Relaxed surfaces of W3Ta4Nb2 (I4/mmm)

Miller indices refer to the conventional cell with roughly a = 3.2 Å, c = 29.3 Å. A slab's termination, or an adsorbate's site, needn't be the most stable one. Unless it was free, the lattice is the bulk crystal's, which may come from another functional.

A (110) slab with H added as an adsorbate (HNb16Ta32W24), relaxed in RPBE with the first 36 atoms held:
73
Lattice="9.2593 0 0 -2.3148 14.8305 0 0 0 21.8445" pbc="T T F"
Nb 0 6.577 6.234
Nb 4.63 6.577 6.234
Nb 2.315 8.253 6.234
Nb 6.945 8.253 6.234
W 0 0 6.285
W 4.63 0 6.285
Ta 2.315 1.605 6.284
Ta 6.945 1.605 6.284
W 0 3.223 6.296
W 4.63 3.223 6.296
Ta 2.315 4.792 6.287
Ta 6.945 4.792 6.287
Ta 0 10.039 6.287
Ta 4.63 10.039 6.287
W 2.315 11.607 6.296
W 6.945 11.607 6.296
Ta 0 13.226 6.284
Ta 4.63 13.226 6.284
W 2.315 0 8.514
W 6.945 0 8.514
Ta 0 1.621 8.514
Ta 4.63 1.621 8.514
W 2.315 3.261 8.513
W 6.945 3.261 8.513
Ta 0 4.873 8.5
Ta 4.63 4.873 8.5
Nb 2.315 6.591 8.476
Nb 6.945 6.591 8.476
Nb 0 8.239 8.476
Nb 4.63 8.239 8.476
Ta 2.315 9.958 8.5
Ta 6.945 9.958 8.5
W 0 11.569 8.513
W 4.63 11.569 8.513
Ta 2.315 13.21 8.514
Ta 6.945 13.21 8.514
W 4.634 0 10.844
W 9.254 0 10.833
Ta 2.314 1.618 10.832
Ta 6.946 1.623 10.831
W 0 3.261 10.829
W 4.637 3.261 10.827
Ta 2.317 4.869 10.842
Ta 6.944 4.878 10.841
Ta 0.003 9.959 10.842
Ta 4.63 9.954 10.84
W 2.32 11.569 10.827
W 6.944 11.569 10.829
Ta -0.001 13.212 10.831
Ta 4.631 13.207 10.831
Nb 0.002 6.593 10.863
Nb 4.63 6.591 10.866
Nb 2.316 8.239 10.866
Nb 6.945 8.238 10.864
W 2.308 3.222 13.048
W -0.007 11.608 13.045
W 2.299 0 13.05
W 6.98 0 13.051
Ta 0.002 1.608 13.071
Ta 4.652 1.609 13.081
W 6.946 3.232 13.053
Ta 0.001 4.801 13.05
Ta 4.639 4.781 13.059
Nb 2.316 6.564 13.11
Nb 6.941 6.582 13.118
Nb 0.005 8.257 13.116
Nb 4.627 8.255 13.112
Ta 2.322 10.049 13.059
Ta 6.95 10.03 13.051
W 4.629 11.601 13.053
Ta 2.335 13.221 13.081
Ta 6.945 13.222 13.071
H 3.866 0.001 14.156

A (110) slab with H added as an adsorbate (HNb16Ta32W24), relaxed in RPBE with the first 36 atoms held:
73
Lattice="9.2593 0 0 -2.3148 14.8305 0 0 0 21.8445" pbc="T T F"
Nb 0 6.577 6.234
Nb 4.63 6.577 6.234
Nb 2.315 8.253 6.234
Nb 6.945 8.253 6.234
W 0 0 6.285
W 4.63 0 6.285
Ta 2.315 1.605 6.284
Ta 6.945 1.605 6.284
W 0 3.223 6.296
W 4.63 3.223 6.296
Ta 2.315 4.792 6.287
Ta 6.945 4.792 6.287
Ta 0 10.039 6.287
Ta 4.63 10.039 6.287
W 2.315 11.607 6.296
W 6.945 11.607 6.296
Ta 0 13.226 6.284
Ta 4.63 13.226 6.284
W 2.315 0 8.514
W 6.945 0 8.514
Ta 0 1.621 8.514
Ta 4.63 1.621 8.514
W 2.315 3.261 8.513
W 6.945 3.261 8.513
Ta 0 4.873 8.5
Ta 4.63 4.873 8.5
Nb 2.315 6.591 8.476
Nb 6.945 6.591 8.476
Nb 0 8.239 8.476
Nb 4.63 8.239 8.476
Ta 2.315 9.958 8.5
Ta 6.945 9.958 8.5
W 0 11.569 8.513
W 4.63 11.569 8.513
Ta 2.315 13.21 8.514
Ta 6.945 13.21 8.514
W 0.001 0 10.83
W 4.631 0.001 10.831
Ta 2.312 1.622 10.829
Ta 6.947 1.621 10.828
W -0.001 3.261 10.824
W 4.628 3.263 10.829
Ta 2.308 4.871 10.847
Ta 6.943 4.873 10.842
Ta 0.003 9.956 10.836
Ta 4.63 9.957 10.844
W 2.314 11.57 10.826
W 6.948 11.565 10.826
Ta 0.001 13.21 10.83
Ta 4.631 13.208 10.83
Nb 0.003 6.594 10.872
Nb 4.622 6.593 10.865
Nb 2.308 8.242 10.87
Nb 6.945 8.233 10.866
W 6.944 3.224 13.047
W 0.005 11.598 13.049
W 4.635 11.599 13.049
W 2.31 0.004 13.056
W 6.95 -0.001 13.057
Ta -0.001 1.612 13.063
Ta 4.636 1.603 13.057
W 2.303 3.223 13.053
Ta 0.004 4.815 13.089
Ta 4.62 4.783 13.061
Nb 2.355 6.584 13.111
Nb 6.914 6.571 13.118
Nb 4.621 8.282 13.126
Ta 2.305 10.038 13.053
Ta 6.957 10.031 13.051
Ta 2.31 13.228 13.059
Ta 6.949 13.22 13.058
Nb 0.007 8.213 13.172
H -0.585 6.491 14.164

A (110) slab with H added as an adsorbate (HNb16Ta32W24), relaxed in RPBE with the first 36 atoms held:
73
Lattice="9.2593 0 0 -2.3148 14.8305 0 0 0 21.8445" pbc="T T F"
Nb 0 6.577 6.234
Nb 4.63 6.577 6.234
Nb 2.315 8.253 6.234
Nb 6.945 8.253 6.234
W 0 0 6.285
W 4.63 0 6.285
Ta 2.315 1.605 6.284
Ta 6.945 1.605 6.284
W 0 3.223 6.296
W 4.63 3.223 6.296
Ta 2.315 4.792 6.287
Ta 6.945 4.792 6.287
Ta 0 10.039 6.287
Ta 4.63 10.039 6.287
W 2.315 11.607 6.296
W 6.945 11.607 6.296
Ta 0 13.226 6.284
Ta 4.63 13.226 6.284
W 2.315 0 8.514
W 6.945 0 8.514
Ta 0 1.621 8.514
Ta 4.63 1.621 8.514
W 2.315 3.261 8.513
W 6.945 3.261 8.513
Ta 0 4.873 8.5
Ta 4.63 4.873 8.5
Nb 2.315 6.591 8.476
Nb 6.945 6.591 8.476
Nb 0 8.239 8.476
Nb 4.63 8.239 8.476
Ta 2.315 9.958 8.5
Ta 6.945 9.958 8.5
W 0 11.569 8.513
W 4.63 11.569 8.513
Ta 2.315 13.21 8.514
Ta 6.945 13.21 8.514
W 4.633 0.004 10.829
Ta 2.319 1.62 10.831
Ta 6.95 1.62 10.829
W 0.005 3.261 10.829
W 4.634 3.264 10.83
Ta 2.315 4.873 10.84
Ta 6.949 4.874 10.841
Ta 0.005 9.959 10.85
Ta 4.624 9.952 10.841
W 2.314 11.574 10.833
W 6.943 11.566 10.831
Ta 0.006 13.21 10.823
Ta 4.631 13.209 10.829
W -2.309 14.827 10.829
Nb 0.001 6.596 10.863
Nb 4.63 6.593 10.866
Nb 2.311 8.233 10.865
Nb 6.939 8.241 10.867
W 6.952 0.005 13.051
Ta 0.015 1.592 13.06
Ta 4.632 1.607 13.061
W 2.315 3.227 13.051
W 6.957 3.223 13.05
Ta 0.006 4.793 13.057
Ta 4.641 4.794 13.055
Nb 2.305 6.573 13.111
Nb 6.946 6.578 13.113
Nb 4.62 8.23 13.131
Ta 2.356 10.033 13.053
Ta 6.908 10.034 13.053
W 0.019 11.598 13.088
W 4.623 11.611 13.058
Ta 2.32 13.234 13.066
Ta 6.94 13.216 13.062
W 0.013 14.806 13.057
Nb 0.01 8.277 13.154
H -0.63 10.072 14.131
